Relaxed surfaces of Cs2NaTaTe4 (Fddd)

Miller indices refer to the conventional cell with roughly a = 7.2 Å, b = 14.5 Å, c = 26.2 Å. A slab's termination, or an adsorbate's site, needn't be the most stable one. Unless it was free, the lattice is the bulk crystal's, which may come from another functional.

A (011) slab (8 Cs, 4 Na, 4 Ta and 16 Te atoms), relaxed in r2SCAN+rVV10 with the first 12 atoms held:
32
Lattice="7.1743 0 0 0 15.0729 0 0 0 27.5117" pbc="T T F"
Te 0.318 5.989 11.107
Te 5.062 13.526 11.107
Te 3.269 3.313 12.616
Te 2.112 10.849 12.616
Cs 3.587 7.284 12.874
Cs 1.794 14.82 12.874
Cs 0 4.154 14.638
Cs 5.381 11.691 14.638
Te 5.699 0.589 14.896
Te 6.856 8.125 14.896
Te 3.906 5.449 16.405
Te 1.475 12.985 16.405
Cs 3.736 0.61 8.382
Te 3.214 4.55 8.433
Cs 1.644 8.147 8.382
Te 2.166 12.086 8.433
Te 0.328 1.805 9.942
Te 5.053 9.341 9.942
Ta 1.786 3.902 10.519
Na 5.377 3.938 10.459
Ta 3.595 11.438 10.519
Na 0.003 11.474 10.459
Ta 0.008 -0.001 16.992
Ta 5.373 7.536 16.992
Na 1.79 7.5 17.053
Na 3.591 15.036 17.053
Te 1.466 2.097 17.57
Te 3.915 9.633 17.57
Cs 5.232 3.291 19.13
Te 6.801 6.888 19.079
Cs 0.149 10.827 19.13
Te 5.754 14.425 19.079

A (001) slab (4 Cs, 2 Na, 2 Ta and 8 Te atoms), relaxed in r2SCAN+rVV10:
16
Lattice="7.1743 0 0 3.5871 7.4021 0 0 0 26.5379" pbc="T T F"
Cs 0 0 8.226
Te 3.302 2.204 8.449
Te 7.459 5.198 8.449
Ta 1.794 3.701 9.967
Na 5.381 3.701 10.086
Te 7.523 2.142 11.511
Te 3.238 5.26 11.511
Cs 3.587 0 11.791
Cs 1.794 3.701 14.747
Te 5.032 1.559 15.027
Te 5.73 5.843 15.027
Na 0 0 16.451
Ta 3.587 0 16.571
Te 2.078 1.497 18.089
Te 8.683 5.905 18.089
Cs 5.381 3.701 18.312

A (111) slab (8 Cs, 4 Na, 4 Ta and 16 Te atoms), relaxed in r2SCAN+rVV10 with the first 12 atoms held:
32
Lattice="8.2255 0 0 1.5644 13.5212 0 0 0 27.3541" pbc="T T F"
Ta 0 0 11.326
Te 6.407 8.162 12.061
Te 6.209 1.334 12.335
Cs 8.225 4.631 12.464
Na 4.113 6.375 12.893
Te 2.294 11.554 12.895
Te 1.818 7.572 14.459
Na 8.225 12.751 14.461
Cs 2.548 0.974 14.89
Te 4.565 4.271 15.019
Te 5.931 10.964 15.293
Ta 2.548 5.605 16.028
Te 4.884 9.553 8.419
Te 7.335 6.004 8.592
Na 3.533 12.328 8.589
Cs 5.403 2.769 8.866
Te 8.789 12.584 9.083
Ta 5.463 7.363 9.736
Te 3.395 5.773 10.03
Cs 1.289 8.914 9.971
Te 2.098 1.443 10.745
Cs 5.842 11.677 11.527
Cs 6.496 7.449 15.827
Te 8.675 4.162 16.609
Te 8.944 13.353 17.325
Cs 2.824 10.212 17.383
Ta 6.875 11.762 17.618
Te 3.549 6.542 18.271
Cs 5.37 2.836 18.488
Na 8.805 6.798 18.765
Te 5.003 13.122 18.762
Te 7.454 9.572 18.935

A (155) slab (20 Cs, 10 Na, 10 Ta and 40 Te atoms), relaxed in r2SCAN+rVV10 with the first 42 atoms held:
80
Lattice="15.0729 0 0 3.635 19.0596 0 0 0 31.1028" pbc="T T F"
Cs 15.326 3.077 12.598
Ta 11.172 10.621 12.821
Te 11.76 4.552 12.854
Te 9.084 9.038 12.863
Cs 7.017 18.164 13.044
Cs 7.789 4.765 13.204
Ta 3.635 12.308 13.428
Te 5.723 13.891 13.386
Te 18.119 18.376 13.395
Cs 10.919 0.792 13.651
Te 6.948 0.405 13.786
Na 11.172 13.996 14.034
Te 13.259 16.178 14.208
Te 16.62 13.502 14.468
Na 3.635 15.684 14.641
Te 4.224 10.215 14.89
Cs 15.326 9.828 15.025
Ta 11.172 17.372 15.248
Te 11.76 11.304 15.281
Te 9.084 15.789 15.29
Cs 3.382 5.856 15.471
Cs 7.789 11.516 15.631
Te 2.088 1.583 15.813
Te 14.484 6.068 15.822
Ta 0 0 15.855
Cs 10.919 7.544 16.078
Te 6.948 7.157 16.213
Na 7.536 1.688 16.462
Te 9.624 3.87 16.635
Te 12.985 1.194 16.895
Na 15.073 3.376 17.068
Te 4.224 16.966 17.317
Cs 15.326 16.58 17.452
Te 5.449 3.481 17.717
Ta 7.536 5.063 17.675
Te 11.76 18.055 17.708
Cs 3.382 12.607 17.899
Cs 7.789 18.267 18.059
Te 2.088 8.334 18.24
Te 14.484 12.819 18.249
Ta 15.073 6.751 18.282
Cs 10.919 14.295 18.505
Te 2.931 5.884 8.061
Cs 6.997 4.385 8.571
Na 1.579 3.286 8.928
Te 10.486 5.971 8.955
Cs 14.331 6.933 8.97
Te 13.596 3.047 9.256
Te 9.504 2.109 10.286
Ta 11.354 3.912 10.324
Ta 3.522 5.687 10.596
Cs 6.918 11.208 10.739
Te 5.689 7.085 11.042
Te 2.982 11.662 10.984
Te 3.918 3.158 11.186
Te 10.51 12.685 11.374
Cs 14.464 13.27 11.436
Na 11.185 7.265 11.593
Te 13.293 9.492 11.781
Te 1.529 6.608 12.03
Na 3.508 8.924 12.162
Na 7.663 8.448 18.941
Te 9.643 10.764 19.072
Te 12.952 7.88 19.321
Na 15.06 10.107 19.509
Cs 11.781 4.101 19.667
Te 15.734 4.687 19.729
Te 7.254 14.214 19.917
Te 8.189 5.709 20.119
Te 5.482 10.287 20.06
Cs 4.254 6.164 20.363
Ta 7.649 11.685 20.507
Ta 14.89 13.46 20.779
Te 16.741 15.263 20.817
Te 12.649 14.325 21.847
Cs 11.914 10.438 22.132
Te 15.759 11.401 22.148
Na 9.593 14.086 22.175
Cs 4.174 12.987 22.532
Te 8.24 11.488 23.041

A (155) slab (32 Cs, 16 Na, 16 Ta and 64 Te atoms), relaxed in r2SCAN+rVV10 with the first 36 atoms held:
128
Lattice="15.0729 0 0 3.635 19.0596 0 0 0 38.3842" pbc="T T F"
Na 7.536 1.688 16.462
Te 9.624 3.87 16.635
Te 12.985 1.194 16.895
Na 15.073 3.376 17.068
Te 4.224 16.966 17.317
Cs 15.326 16.58 17.452
Te 5.449 3.481 17.717
Ta 7.536 5.063 17.675
Te 11.76 18.055 17.708
Cs 3.382 12.607 17.899
Cs 7.789 18.267 18.059
Te 2.088 8.334 18.24
Te 14.484 12.819 18.249
Ta 15.073 6.751 18.282
Cs 10.919 14.295 18.505
Te 6.948 13.908 18.64
Na 7.536 8.439 18.889
Te 9.624 10.621 19.062
Te 12.985 7.945 19.322
Na 15.073 10.127 19.495
Te 15.662 4.658 19.744
Cs 11.691 4.271 19.879
Te 8.125 5.747 20.135
Te 5.449 10.232 20.144
Ta 7.536 11.815 20.102
Cs 14.82 0.299 20.326
Cs 4.154 5.959 20.486
Te 10.849 0.511 20.676
Ta 15.073 13.503 20.709
Te 17.161 15.085 20.667
Cs 7.284 1.986 20.932
Te 3.313 1.599 21.067
Na 7.536 15.19 21.316
Te 9.624 17.372 21.489
Te 12.985 14.696 21.749
Na 15.073 16.878 21.923
Te 2.821 5.526 8.307
Cs 6.794 4.493 8.623
Te 10.42 5.845 8.708
Cs 14.199 6.761 9.018
Na 1.377 3.052 9.45
Te 13.403 2.876 9.63
Te 9.225 2.143 10.336
Ta 11.111 3.916 10.351
Cs 6.725 11.075 10.758
Ta 3.31 5.559 10.874
Te 2.787 11.843 10.913
Te 10.351 12.553 11.061
Na 10.745 7.394 11.287
Te 5.458 6.971 11.357
Te 3.621 3.108 11.749
Cs 14.284 13.197 11.662
Na 3.153 9.004 11.912
Te 13.08 9.366 11.881
Te 1.266 6.628 12.111
Ta 10.977 10.66 12.749
Te 11.354 4.806 12.813
Te 8.917 9.056 13.001
Cs 7.044 18.274 13.052
Cs 14.82 3.314 13.16
Cs 7.506 4.324 13.261
Te 5.701 13.785 13.347
Ta 3.524 12.331 13.374
Te 18.169 18.459 13.383
Cs 10.869 0.802 13.584
Na 10.736 14.196 13.594
Te 6.94 0.415 13.788
Te 13.136 16.089 14.227
Na 3.692 15.718 14.54
Te 16.63 13.552 14.612
Te 4.059 10.112 14.659
Te 11.581 11.617 15.108
Cs 15.126 9.949 15.162
Cs 3.43 5.911 15.328
Ta 11.114 17.377 15.257
Te 8.968 15.868 15.356
Cs 7.611 11.42 15.711
Te 14.478 6.083 15.825
Ta 0.017 0.011 15.869
Te 2.109 1.591 15.862
Cs 10.935 7.571 15.961
Te 6.96 7.145 16.198
Te 15.649 11.421 22.186
Cs 11.674 10.995 22.423
Te 5.428 16.975 22.522
Ta 7.52 18.555 22.515
Te 8.131 12.483 22.559
Cs 14.998 7.146 22.673
Te 13.641 2.698 23.028
Ta 11.495 1.189 23.128
Cs 4.106 12.655 23.056
Cs 7.484 8.617 23.222
Te 11.028 6.949 23.276
Te 3.478 8.454 23.725
Na 3.844 2.848 23.845
Te 5.979 5.014 23.772
Te 9.473 2.477 24.157
Te 15.67 18.151 24.596
Na 11.873 4.37 24.79
Cs 11.74 17.764 24.8
Te 4.44 0.107 25.001
Te 1.835 4.781 25.037
Ta 4.013 6.235 25.01
Cs 15.104 14.242 25.123
Cs 7.789 15.252 25.224
Cs 0.492 0.292 25.333
Te 13.693 9.51 25.383
Ta 11.632 7.906 25.635
Te 11.255 13.76 25.571
Te 6.27 11.938 26.273
Te 9.529 9.2 26.504
Na 4.384 9.562 26.472
Te 3.916 15.458 26.635
Cs 8.326 5.369 26.722
Te 17.151 11.595 27.027
Na 11.864 11.172 27.097
Te 12.258 6.013 27.323
Te 4.75 6.723 27.471
Ta 4.227 13.007 27.51
Cs 15.885 7.491 27.626
Ta 11.499 14.65 28.033
Te 13.384 16.423 28.048
Te 9.206 15.69 28.754
Na 6.159 15.514 28.934
Cs 8.411 11.805 29.366
Te 12.189 12.721 29.676
Cs 15.815 14.073 29.762
Te 4.715 13.04 30.077

A (101) slab (16 Cs, 8 Na, 8 Ta and 32 Te atoms), relaxed in r2SCAN+rVV10 with the first 20 atoms held:
64
Lattice="13.6114 0 0 0 14.8041 0 0 0 30.4166" pbc="T T F"
Na 10.775 0 13.478
Na 3.97 3.701 13.478
Ta 10.775 7.402 13.478
Ta 3.97 11.103 13.478
Te 8.905 5.876 14.496
Te 2.099 12.629 14.496
Cs 1.764 7.402 14.735
Cs 8.57 11.103 14.735
Te 8.737 1.526 15.111
Te 1.931 2.175 15.111
Te 11.868 8.928 15.306
Te 5.063 9.577 15.306
Cs 5.23 0 15.682
Cs 12.036 3.701 15.682
Te 4.895 5.227 15.92
Te 11.701 13.278 15.92
Ta 9.83 0 16.938
Ta 3.024 3.701 16.938
Na 9.83 7.402 16.938
Na 3.024 11.103 16.938
Te 11.11 1.614 8.355
Te 4.305 2.087 8.355
Cs 7.595 0.252 8.947
Cs 0.79 3.449 8.947
Te 7.365 4.999 9.274
Te 0.559 13.506 9.274
Na 9.978 6.54 10.066
Na 3.172 11.966 10.066
Ta 12.107 0.045 10.162
Ta 5.302 3.656 10.162
Te 3.375 5.242 10.981
Te 10.181 13.263 10.981
Cs 2.817 0.464 11.764
Cs 9.623 3.237 11.764
Te 9.635 9.013 11.752
Te 2.829 9.492 11.752
Te 12.952 1.573 12.13
Te 6.146 2.128 12.13
Te 12.511 5.944 12.178
Te 5.705 12.561 12.178
Cs 6.178 7.436 12.266
Cs 12.983 11.069 12.266
Cs 0.816 0.034 18.15
Cs 7.622 3.667 18.15
Te 1.289 5.159 18.239
Te 8.095 13.347 18.239
Te 7.653 8.975 18.287
Te 0.848 9.53 18.287
Te 10.971 1.611 18.665
Te 4.165 2.09 18.665
Cs 4.177 7.866 18.653
Cs 10.983 10.639 18.653
Te 10.424 5.861 19.436
Te 3.619 12.644 19.436
Ta 8.498 7.447 20.255
Ta 1.692 11.058 20.255
Na 3.822 4.564 20.351
Na 10.627 13.942 20.351
Te 6.435 6.104 21.143
Te 13.24 12.401 21.143
Cs 13.01 7.655 21.469
Cs 6.204 10.851 21.469
Te 9.495 9.016 22.062
Te 2.689 9.489 22.062

A (135) slab (16 Cs, 8 Na, 8 Ta and 32 Te atoms), relaxed in r2SCAN+rVV10 with the first 32 atoms held:
64
Lattice="13.0614 0 0 1.7161 16.6048 0 0 0 32.0202" pbc="T T F"
Na 3.575 3.947 13.197
Te 11.601 1.746 13.531
Cs 7.15 1.282 13.705
Ta 2.956 11.627 14.001
Te 0.97 5.199 14.089
Te 2.7 1.23 14.197
Te 6.18 5.125 14.185
Cs 10.106 5.367 14.297
Cs 6.531 8.962 14.509
Te 10.456 9.205 14.62
Te 13.937 13.1 14.608
Te 2.605 9.131 14.716
Ta 0.62 2.703 14.804
Cs 9.486 13.048 15.1
Te 5.036 12.584 15.274
Na 13.061 10.383 15.608
Na 10.726 1.458 16.412
Te 7.406 15.862 16.746
Cs 2.956 15.398 16.92
Ta 10.106 9.138 17.216
Te 8.12 2.71 17.304
Te 13.331 2.636 17.4
Te 11.566 15.346 17.412
Cs 4.195 2.879 17.512
Cs 13.681 6.473 17.724
Te 4.545 6.716 17.835
Te 8.026 10.611 17.823
Te 9.755 6.642 17.931
Ta 7.77 0.214 18.019
Cs 3.575 10.559 18.315
Te 12.186 10.095 18.489
Na 7.15 7.894 18.823
Te 9.914 15.158 8.398
Cs 5.933 1.615 8.538
Te 4.379 4.448 10.306
Na 9.54 0.701 10.375
Te 8.514 3.538 10.848
Ta 9.097 14.447 10.76
Te 7.193 7.573 10.971
Te 8.624 11.895 11.006
Cs 3.309 7.884 11.206
Te 3.261 11.733 11.394
Te 6.903 15.766 11.364
Ta 6.574 5.151 11.569
Cs 12.273 11.383 11.564
Cs 2.391 15.542 12.015
Na 6.002 12.945 12.223
Te 11.09 15.055 12.396
Te 14.413 13.391 19.625
Na 6.439 15.5 19.797
Cs 10.051 12.904 20.005
Cs 11.514 0.458 20.456
Ta 4.151 6.69 20.451
Te 7.465 0.107 20.626
Te 5.539 12.679 20.657
Cs 7.417 3.956 20.815
Te 3.532 4.268 21.049
Te 3.818 16.55 21.014
Te 2.212 8.303 21.172
Ta 3.344 13.999 21.261
Na 1.186 11.139 21.645
Te 6.347 7.393 21.714
Cs 4.793 10.226 23.482
Te 2.528 13.288 23.622

A (157) slab (20 Cs, 10 Na, 10 Ta and 40 Te atoms), relaxed in r2SCAN+rVV10 with the first 42 atoms held:
80
Lattice="16.6932 0 0 -4.4261 18.8916 0 0 0 30.7763" pbc="T T F"
Te 7.546 17.488 12.612
Te 3.928 13.488 12.765
Cs 15.694 0.019 12.854
Ta 10.527 12.178 12.901
Te 11.778 14.469 13.121
Te 0.158 11.409 13.233
Cs 0.668 6.968 13.5
Ta 1.409 13.7 13.453
Te 8.008 12.39 13.59
Te 4.39 8.39 13.742
Na 8.985 15.222 14.006
Te 1.586 2.623 14.074
Cs 8.243 8.49 14.053
Cs 5.035 4.585 14.512
Te 11.692 10.452 14.491
Na -0.133 16.745 14.559
Te 8.888 4.686 14.823
Te 5.271 0.685 14.976
Cs 12.611 6.108 15.065
Ta 7.443 18.267 15.112
Te 13.12 1.667 15.332
Te -2.925 17.497 15.444
Ta 2.752 0.897 15.665
Cs -2.416 13.057 15.711
Te 4.924 18.479 15.801
Te 1.307 14.479 15.953
Na 10.328 2.42 16.217
Te -1.497 8.712 16.285
Cs 5.16 14.579 16.264
Cs 1.952 10.674 16.723
Te 8.609 16.541 16.702
Na 1.21 3.942 16.77
Te 5.805 10.775 17.034
Te 2.188 6.774 17.187
Ta 8.786 5.464 17.323
Cs 9.528 12.196 17.276
Te 10.037 7.756 17.543
Te 15.111 4.695 17.655
Cs 15.62 0.254 17.922
Ta -0.331 6.986 17.876
Te 6.267 5.676 18.012
Te 2.649 1.676 18.164
Cs 0.895 7.348 8.212
Te 14.788 4.773 8.457
Te 3.623 9.401 9.578
Cs 6.914 11.029 10.237
Te 10.678 11.362 10.425
Na 0.347 4.033 10.6
Ta 13.973 5.882 10.662
Te 6.963 7.057 10.74
Te 11.386 6.112 10.839
Cs -2.358 12.621 10.776
Te 3.069 5.369 10.884
Te -1.654 8.276 10.89
Ta 4.492 7.55 11.236
Na 12.132 8.977 11.699
Te 0.208 15.383 11.861
Cs 11.25 2.619 12.095
Na 2.944 10.641 12.244
Cs 3.557 17.31 12.494
Te 14.773 4.265 12.604
Te 12.115 14.899 18.172
Cs 6.638 1.854 18.282
Na 7.252 8.523 18.533
Cs -1.055 16.545 18.681
Te 9.987 3.782 18.915
Na -1.936 10.188 19.077
Ta 5.704 11.614 19.54
Te 11.849 10.889 19.886
Te -1.19 13.052 19.938
Te 7.126 13.795 19.892
Cs 12.553 6.543 20.001
Te 3.233 12.107 20.036
Ta 12.915 13.282 20.114
Na 9.848 15.131 20.176
Te -0.483 7.803 20.351
Cs 3.281 8.135 20.539
Te 6.573 9.763 21.198
Te 12.1 14.391 22.32
Cs 9.3 11.816 22.565

A (122) slab (20 Cs, 10 Na, 10 Ta and 40 Te atoms), relaxed in r2SCAN+rVV10 with the first 36 atoms held:
80
Lattice="15.0729 0 0 -7.8029 19.2923 0 0 0 30.6539" pbc="T T F"
Te 5.723 11.601 12.544
Cs -0.519 13.879 12.872
Cs 0.253 6.747 12.986
Te 9.084 9.025 13.314
Te 4.224 6.682 13.39
Ta 0 0 13.529
Na 3.635 9.646 13.529
Te -0.589 2.49 14.092
Cs 3.382 2.899 14.071
Te 5.182 17.811 14.087
Cs 7.789 5.413 14.185
Te 11.76 5.822 14.164
Te -1.814 9.794 14.169
Ta 11.172 8.312 14.727
Na -0.266 17.958 14.727
Te 6.948 1.63 14.866
Te -5.715 18.58 14.942
Cs 10.919 1.565 15.27
Cs 3.888 13.725 15.384
Te -2.354 16.003 15.712
Te 7.859 13.661 15.788
Ta 3.635 6.978 15.926
Na 7.27 16.624 15.926
Te 1.547 5.497 16.485
Te 3.046 9.468 16.49
Cs 7.017 9.878 16.469
Cs -3.649 12.391 16.583
Te 0.322 12.8 16.562
Te 1.821 16.772 16.567
Na 11.172 5.644 17.125
Ta -0.266 15.29 17.125
Te 5.723 6.266 17.34
Te 10.583 8.608 17.263
Cs -0.519 8.544 17.668
Cs 0.253 1.411 17.781
Te 9.084 3.689 18.109
Cs 0.258 12.358 8.391
Te 4.329 11.032 8.531
Na 5.699 13.776 8.648
Te 8.715 14.172 8.792
Te -2.17 15.156 9.146
Te -3.331 11.127 9.178
Cs 7.966 10.285 9.736
Ta -4.053 13.55 9.879
Cs 3.473 18.215 10.642
Te 3.322 14.551 10.687
Ta 3.725 11.97 10.885
Te -7.54 19.145 10.937
Te 5.659 2.259 10.972
Cs -3.829 17.812 11.423
Na 12.969 2.203 11.543
Te 9.873 2.401 11.702
Te 1.525 10.819 11.705
Te -0.042 17.97 11.754
Na -3.785 10.794 12.136
Cs 7.273 15.111 12.203
Ta 7.583 1.238 12.319
Te -4.311 13.775 12.493
Te 4.045 1.516 18.161
Ta 7.223 14.052 18.334
Cs 7.533 0.179 18.451
Na 3.518 4.496 18.518
Te -1.792 4.471 18.948
Te 7.045 16.612 18.9
Te 4.933 12.889 18.952
Na 1.838 13.088 19.111
Cs -4.24 16.771 19.231
Te 9.148 13.031 19.682
Te -0.529 15.438 19.717
Ta 11.082 3.32 19.769
Te 11.484 0.74 19.967
Cs 3.531 16.367 20.012
Ta 3.787 1.74 20.775
Cs 6.84 5.005 20.918
Te 1.903 0.134 21.508
Te 3.064 4.163 21.476
Te 6.092 1.119 21.862
Na 9.108 1.514 22.005
Te 10.477 4.258 22.123
Cs -0.524 2.932 22.263

A (122) slab (32 Cs, 16 Na, 16 Ta and 64 Te atoms), relaxed in r2SCAN+rVV10 with the first 38 atoms held:
128
Lattice="15.0729 0 0 -7.8029 19.2923 0 0 0 37.8474" pbc="T T F"
Te 1.547 5.497 16.485
Te 3.046 9.468 16.49
Cs 7.017 9.878 16.469
Cs -3.649 12.391 16.583
Te 0.322 12.8 16.562
Te 1.821 16.772 16.567
Na 11.172 5.644 17.125
Ta -0.266 15.29 17.125
Te 5.723 6.266 17.34
Te 10.583 8.608 17.263
Cs -0.519 8.544 17.668
Cs 0.253 1.411 17.781
Te 9.084 3.689 18.109
Te 4.224 1.346 18.186
Na 3.635 4.31 18.324
Ta 7.27 13.956 18.324
Te 5.182 12.475 18.883
Te 6.681 16.446 18.888
Cs -4.42 16.856 18.867
Cs 7.789 0.077 18.98
Te 11.76 0.486 18.959
Te 13.259 4.458 18.965
Ta 11.172 2.976 19.523
Na -0.266 12.622 19.523
Te 9.358 13.244 19.738
Te -0.855 15.586 19.661
Cs 3.116 15.522 20.066
Cs 3.888 8.389 20.179
Te -2.354 10.667 20.507
Te 7.859 8.325 20.584
Ta 3.635 1.642 20.722
Na 7.27 11.288 20.722
Te 1.547 0.161 21.28
Te 3.046 4.132 21.286
Cs 7.017 4.542 21.265
Cs 11.424 7.055 21.378
Te 0.322 7.464 21.357
Te 1.821 11.436 21.363
Cs 0.256 12.285 8.49
Te 4.265 11.161 8.634
Na 5.715 13.881 8.728
Te 8.738 14.299 8.829
Te -2.117 15.178 9.108
Te -3.372 11.174 9.191
Cs 7.964 10.375 9.767
Ta -4.03 13.618 9.888
Cs 3.338 18.377 10.598
Te 14.929 0.097 10.744
Te 3.443 14.709 10.844
Cs -3.961 18.086 10.898
Ta 3.757 12.116 11.009
Te 5.603 2.489 11.18
Te 9.83 2.512 11.665
Na 12.891 2.547 11.677
Te -0.193 18.106 11.753
Te 1.558 11.067 11.946
Na -3.679 10.862 12.188
Cs 7.32 15.273 12.242
Ta 7.575 1.36 12.38
Te -4.241 13.859 12.495
Te 5.792 11.657 12.594
Cs -0.414 14.332 12.72
Cs 0.257 6.761 13.087
Ta 14.884 0.128 13.349
Te 9.134 9.077 13.323
Te 4.182 6.596 13.393
Na 3.73 9.574 13.481
Cs 7.808 5.366 13.875
Te 5.02 17.992 14.121
Te -0.437 2.617 14.161
Te 11.75 5.797 14.15
Te -1.767 9.756 14.24
Cs 3.575 2.732 14.402
Te -5.806 18.405 14.37
Ta 11.19 8.292 14.729
Na -0.332 18.025 14.78
Te 7.205 1.704 14.968
Cs 3.812 13.678 15.302
Cs 10.997 1.786 15.353
Te 7.849 13.726 15.785
Te -2.366 16.008 15.752
Ta 3.638 6.971 15.93
Na 7.174 16.748 15.928
Na 11.267 0.184 21.919
Ta -0.269 9.962 21.918
Te 5.735 0.924 22.095
Te 10.592 3.206 22.063
Cs -0.443 3.254 22.546
Cs 7.444 15.146 22.494
Te -3.836 15.228 22.879
Ta 7.252 8.641 23.118
Na -4.102 18.2 23.068
Cs -0.207 14.201 23.446
Te 1.371 17.82 23.477
Te 5.135 7.177 23.608
Te 6.691 11.135 23.697
Te 3.806 14.316 23.687
Te 5.619 18.233 23.726
Cs -4.439 11.567 23.973
Na -0.362 7.358 24.366
Te 9.308 7.855 24.525
Te -0.813 10.336 24.454
Ta 3.557 16.804 24.499
Cs 3.112 10.172 24.761
Cs 3.783 2.6 25.127
Te 12.65 5.276 25.253
Te 7.61 3.073 25.353
Ta -4.206 15.573 25.468
Cs 11.121 1.659 25.605
Na 7.048 6.071 25.659
Te 1.811 5.866 25.901
Te -4.241 18.119 26.094
Na 5.551 14.386 26.171
Te 8.612 14.42 26.182
Te -2.234 14.444 26.668
Ta -0.388 4.816 26.839
Cs -0.473 18.139 26.949
Te -0.074 2.224 27.003
Te 3.513 16.836 27.103
Cs 7.301 17.848 27.25
Ta 7.398 3.315 27.96
Cs 10.477 6.558 28.081
Te 5.486 1.755 28.74
Te 6.741 5.758 28.656
Te 9.703 2.634 29.018
Na 12.727 3.052 29.12
Te -0.897 5.772 29.213
Cs 3.113 4.647 29.358

A (012) slab (12 Cs, 6 Na, 6 Ta and 24 Te atoms), relaxed in r2SCAN+rVV10 with the first 28 atoms held:
48
Lattice="7.1743 0 0 3.5871 19.788 0 0 0 32.9829" pbc="T T F"
Te 8.649 16.411 12.671
Na 3.587 14.25 12.808
Ta 7.174 14.25 12.808
Te 8.649 12.089 12.944
Te 6.856 7.003 13.102
Cs 5.381 18.211 13.92
Cs 7.174 3.164 14.152
Te 5.699 14.373 14.97
Te 3.906 9.286 15.127
Na 1.794 7.125 15.264
Ta 5.381 7.125 15.264
Te 3.906 4.964 15.4
Te 9.286 19.666 15.557
Cs 7.174 11.086 16.375
Cs 8.968 15.827 16.607
Te 6.856 7.248 17.425
Te 1.475 2.161 17.583
Ta 0 0 17.719
Na 3.587 0 17.719
Te 5.062 17.627 17.856
Te 3.269 12.54 18.013
Cs 5.381 3.961 18.831
Cs 3.587 8.702 19.063
Te 5.699 0.122 19.881
Te 7.493 14.824 20.039
Na 5.381 12.663 20.175
Ta 8.968 12.663 20.175
Te 7.493 10.502 20.312
Te 3.123 1.513 8.174
Cs 7.319 17.564 9.349
Na 5.383 1.493 10.161
Ta 1.743 1.534 10.358
Te 7.447 3.711 10.355
Te 3.907 19.12 10.486
Te 5.725 14.184 10.643
Cs 3.761 5.196 11.376
Cs 5.282 10.496 11.87
Te 3.327 1.585 12.469
Te 2.054 5.54 20.514
Cs 3.686 16.417 21.113
Cs 1.619 1.929 21.607
Te 3.243 12.73 22.34
Te 5.061 7.793 22.497
Te 5.108 3.414 22.628
Ta 3.637 5.592 22.625
Na 7.172 5.632 22.822
Cs 8.823 9.349 23.634
Te 2.258 5.612 24.809

A (123) slab (20 Cs, 10 Na, 10 Ta and 40 Te atoms), relaxed in r2SCAN+rVV10 with the first 42 atoms held:
80
Lattice="16.9768 0 0 7.8813 18.5018 0 0 0 30.4745" pbc="T T F"
Te 7.628 6.609 12.63
Cs 4.193 4.843 12.819
Cs 10.408 9.469 12.819
Ta 3.941 0.367 13.017
Na 10.155 4.992 13.017
Na 16.37 9.618 13.017
Ta 22.584 14.243 13.017
Cs 16.117 5.141 13.216
Cs 5.355 9.767 13.216
Te 18.897 8.001 13.405
Te 7.731 12.922 13.799
Te 22.837 16.733 13.794
Te 20.461 13.122 14.066
Te 16.219 12.403 14.188
Te 13.843 8.792 14.461
Te 11.973 12.603 14.456
Te 17.783 17.524 14.85
Cs 12.681 1.882 15.038
Cs 14.348 15.758 15.038
Na 1.667 2.031 15.237
Ta 7.881 6.656 15.237
Ta 14.096 11.282 15.237
Na 20.31 15.907 15.237
Cs 7.629 2.18 15.436
Cs 9.296 16.056 15.436
Te 4.194 0.414 15.625
Te 10.004 5.335 16.019
Te 8.134 9.146 16.014
Te 5.758 5.535 16.286
Te 18.493 4.816 16.408
Te 16.117 1.205 16.681
Te 14.247 5.016 16.675
Te 20.057 9.937 17.07
Cs 16.622 8.171 17.258
Cs 5.86 12.797 17.258
Ta 16.37 3.695 17.457
Na 5.607 8.32 17.457
Na 11.822 12.946 17.457
Ta 18.037 17.571 17.457
Cs 11.57 8.469 17.656
Cs 17.784 13.095 17.656
Te 14.349 11.329 17.845
Te 13.213 3.365 8.201
Cs 14.643 6.9 8.444
Na 16.108 3.252 9.554
Te 3.865 8.771 9.803
Te 18.084 5.544 9.891
Te 16.662 9.552 10.009
Te 22.4 14.289 10.431
Cs 19.182 12.202 10.621
Cs 7.946 17.419 10.747
Ta 12.729 3.393 10.752
Ta 18.607 7.952 10.773
Te 10.439 2.353 11.425
Cs 19.915 17.461 11.357
Te 12.805 5.871 11.629
Te 14.636 1.909 11.849
Te 6.099 1.334 12.044
Te 11.486 16.436 12.09
Te 1.898 1.831 12.237
Na 10.198 13.802 12.293
Na 11.779 4.136 18.181
Te 20.079 16.107 18.237
Te 10.492 1.502 18.385
Te 15.879 16.605 18.43
Te 7.341 16.029 18.625
Te 9.172 12.067 18.846
Te 11.538 15.585 19.05
Cs 2.062 0.478 19.117
Cs 14.031 0.519 19.728
Ta 20.347 9.986 19.702
Ta 9.248 14.545 19.722
Cs 2.795 5.736 19.854
Te 16.554 3.649 20.044
Te 5.315 8.386 20.466
Te 20.87 12.395 20.583
Te 18.112 9.167 20.671
Na 22.846 14.686 20.92
Cs 7.334 11.038 22.03
Te 8.765 14.573 22.273
